Relaxed crystal structures

K2BaBiH (P4/mmm), relaxed in r2SCAN:
{"group": "P4/mmm", "cell": {"a": 5.299, "c": 5.787}, "sites": [["Bi", "1a", 0, 0, 0], ["Ba", "1c", 0.5, 0.5, 0], ["K", "2e", 0, 0.5, 0.5], ["H", "1d", 0.5, 0.5, 0.5]]}

Rb2BaBiH (P4/mmm), relaxed in r2SCAN:
{"group": "P4/mmm", "cell": {"a": 5.438, "c": 5.954}, "sites": [["Bi", "1a", 0, 0, 0], ["Ba", "1c", 0.5, 0.5, 0], ["Rb", "2e", 0, 0.5, 0.5], ["H", "1d", 0.5, 0.5, 0.5]]}

KBa3Bi2H (Imm2), relaxed in r2SCAN:
{"group": "Imm2", "cell": {"a": 5.343, "b": 5.159, "c": 19.131}, "sites": [["H", "2a", 0, 0, 0.012], ["Ba", "2b", 0, 0.5, 0.4953], ["K", "2b", 0, 0.5, -0.0051], ["Ba", "2a", 0, 0, 0.1684], ["Ba", "2a", 0, 0, 0.8145], ["Bi", "2a", 0, 0, 0.3581], ["Bi", "2a", 0, 0, 0.6308]]}

K3Ba2Bi2H (I-4m2), relaxed in r2SCAN:
{"group": "I-4m2", "cell": {"a": 5.206, "c": 22.622}, "sites": [["H", "2a", 0, 0, 0], ["K", "4f", 0, 0.5, 0.0004], ["K", "2c", 0, 0.5, 0.25], ["Ba", "4e", 0, 0, 0.128], ["Bi", "4e", 0, 0, 0.3728]]}

RbBa3As2H (Imm2), relaxed in r2SCAN:
{"group": "Imm2", "cell": {"a": 5.166, "b": 4.932, "c": 18.019}, "sites": [["H", "2a", 0, 0, 0.018], ["Ba", "2b", 0, 0.5, 0.4962], ["Rb", "2b", 0, 0.5, -0.0152], ["Ba", "2a", 0, 0, 0.1711], ["Ba", "2a", 0, 0, 0.8075], ["As", "2a", 0, 0, 0.3546], ["As", "2a", 0, 0, 0.6297]]}

Rb3BaHTe2 (I4mm), relaxed in r2SCAN:
{"group": "I4mm", "cell": {"a": 5.257, "c": 19.229}, "sites": [["H", "2a", 0, 0, 0.027], ["Rb", "4b", 0, 0.5, -0.0158], ["Ba", "2a", 0, 0, 0.1645], ["Rb", "2a", 0, 0, 0.8154], ["Te", "2a", 0, 0, 0.3468], ["Te", "2a", 0, 0, 0.6295]]}

Cs3BaHTe2 (I4mm), relaxed in r2SCAN:
{"group": "I4mm", "cell": {"a": 5.452, "c": 19.862}, "sites": [["H", "2a", 0, 0, 0.032], ["Cs", "4b", 0, 0.5, -0.0198], ["Ba", "2a", 0, 0, 0.1627], ["Cs", "2a", 0, 0, 0.8123], ["Te", "2a", 0, 0, 0.3389], ["Te", "2a", 0, 0, 0.6268]]}

K3BaHTe2 (I4mm), relaxed in r2SCAN:
{"group": "I4mm", "cell": {"a": 5.111, "c": 18.61}, "sites": [["H", "2a", 0, 0, 0.022], ["K", "4b", 0, 0.5, -0.0124], ["Ba", "2a", 0, 0, 0.1672], ["K", "2a", 0, 0, 0.8205], ["Te", "2a", 0, 0, 0.3537], ["Te", "2a", 0, 0, 0.6323]]}
